Relaxed structures from a DFT study of rutile TiO2; (100) film strained 25% of the way to the lattice of IrO2

They can include metastable forms, forms that only their symmetry keeps from distorting, and reference structures, such as a clean host or a free molecule. Many lattices were held, and may come from another functional. Learned potentials proposed many of the starting structures, and made any amorphous part.

A crystal, started in the rutile structure (TiO2), relaxed in PBEsol while clamped as a (100) film:
{"group": "Pnn2", "cell": {"a": 4.563, "b": 4.574, "c": 2.993}, "sites": [["O", "4c", 0.1963, 0.3047, 0.5099], ["Ti", "2b", 0, 0.5, 0.9796]]}

A crystal, started in the rutile structure (TiO2), loosely relaxed in PBEsol while clamped as a (100) film:
{"group": "C2", "cell": {"a": 9.126, "b": 11.972, "c": 6.457, "beta": 134.96}, "sites": [["O", "4c", 0.0543, 0.3781, 0.8047], ["O", "4c", 0.0545, 0.1279, 0.8046], ["O", "4c", 0.0553, 0.8779, 0.8057], ["O", "4c", 0.0553, 0.6278, 0.8055], ["O", "4c", 0.2495, 0.0029, 0.694], ["O", "4c", 0.2496, 0.753, 0.6948], ["O", "4c", 0.2498, 0.503, 0.6954], ["O", "4c", 0.2498, 0.2528, 0.6951], ["Ti", "4c", 0.2382, 0.2538, 0.9898], ["Ti", "4c", 0.2406, 0.6282, 0.4979], ["Ti", "4c", 0.2436, 0.8779, 0.4839], ["Ti", "4c", 0.2475, 0.0037, 0.9863]]}

A crystal, started in the rutile structure (TiO2), relaxed in r2SCAN+rVV10 while clamped as a (100) film:
{"group": "P4_2/mnm", "cell": {"a": 4.557, "c": 3.003}, "sites": [["O", "4g", 0.1954, 0.1954, 0.5], ["Ti", "2a", 0, 0, 0]]}

A crystal, started in the rutile structure (TiO2), relaxed in LDA while clamped as a (100) film:
{"group": "Pnnm", "cell": {"a": 4.522, "b": 4.524, "c": 2.974}, "sites": [["O", "4g", 0.1957, 0.3045, 0.5], ["Ti", "2c", 0, 0.5, 0]]}
